Relaxed crystal structures

CaCo2B2 (I4/mmm), relaxed in r2SCAN:
{"group": "I4/mmm", "cell": {"a": 3.561, "c": 9.757}, "sites": [["Ca", "2a", 0, 0, 0], ["Co", "4d", 0, 0.5, 0.25], ["B", "4e", 0, 0, 0.3308]]}

NaCo2B2 (I4/mmm), relaxed in r2SCAN:
{"group": "I4/mmm", "cell": {"a": 3.569, "c": 9.951}, "sites": [["Na", "2a", 0, 0, 0], ["Co", "4d", 0, 0.5, 0.25], ["B", "4e", 0, 0, 0.3198]]}
